Relaxed crystal structures

Cd5SeS4 (R3m), relaxed in HSE06+D3:
{"group": "R3m", "cell": {"a": 4.14, "c": 50.768}, "sites": [["Cd", "3a", 0, 0, 0], ["Cd", "3a", 0, 0, 0.1965], ["Cd", "3a", 0, 0, 0.3987], ["Cd", "3a", 0, 0, 0.5955], ["Cd", "3a", 0, 0, 0.7976], ["Se", "3a", 0, 0, 0.6471], ["S", "3a", 0, 0, 0.0494], ["S", "3a", 0, 0, 0.2461], ["S", "3a", 0, 0, 0.4483], ["S", "3a", 0, 0, 0.8472]]}

Mg4ZnSe5 (R3m), relaxed in HSE06+D3:
{"group": "R3m", "cell": {"a": 4.108, "c": 50.483}, "sites": [["Mg", "3a", 0, 0, 0], ["Mg", "3a", 0, 0, 0.1982], ["Mg", "3a", 0, 0, 0.401], ["Mg", "3a", 0, 0, 0.5991], ["Zn", "3a", 0, 0, 0.7995], ["Se", "3a", 0, 0, 0.1478], ["Se", "3a", 0, 0, 0.3507], ["Se", "3a", 0, 0, 0.5488], ["Se", "3a", 0, 0, 0.7513], ["Se", "3a", 0, 0, 0.9497]]}

Mg4ZnSe5 (R3m), relaxed in r2SCANh:
{"group": "R3m", "cell": {"a": 4.159, "c": 51.088}, "sites": [["Mg", "3a", 0, 0, 0], ["Mg", "3a", 0, 0, 0.198], ["Mg", "3a", 0, 0, 0.4011], ["Mg", "3a", 0, 0, 0.599], ["Zn", "3a", 0, 0, 0.7993], ["Se", "3a", 0, 0, 0.1476], ["Se", "3a", 0, 0, 0.3507], ["Se", "3a", 0, 0, 0.5486], ["Se", "3a", 0, 0, 0.7513], ["Se", "3a", 0, 0, 0.9497]]}

Hg5Te4S (R3m), relaxed in HSE06+D3:
{"group": "R3m", "cell": {"a": 4.475, "c": 54.828}, "sites": [["Hg", "3a", 0, 0, 0], ["Hg", "3a", 0, 0, 0.1951], ["Hg", "3a", 0, 0, 0.3908], ["Hg", "3a", 0, 0, 0.5974], ["Hg", "3a", 0, 0, 0.7928], ["Te", "3a", 0, 0, 0.1446], ["Te", "3a", 0, 0, 0.5468], ["Te", "3a", 0, 0, 0.7424], ["Te", "3a", 0, 0, 0.949], ["S", "3a", 0, 0, 0.3446]]}

Hg5Te4Se (R3m), relaxed in HSE06+D3:
{"group": "R3m", "cell": {"a": 4.509, "c": 55.188}, "sites": [["Hg", "3a", 0, 0, 0], ["Hg", "3a", 0, 0, 0.1969], ["Hg", "3a", 0, 0, 0.3944], ["Hg", "3a", 0, 0, 0.5983], ["Hg", "3a", 0, 0, 0.7955], ["Te", "3a", 0, 0, 0.1465], ["Te", "3a", 0, 0, 0.5479], ["Te", "3a", 0, 0, 0.7451], ["Te", "3a", 0, 0, 0.9492], ["Se", "3a", 0, 0, 0.3465]]}
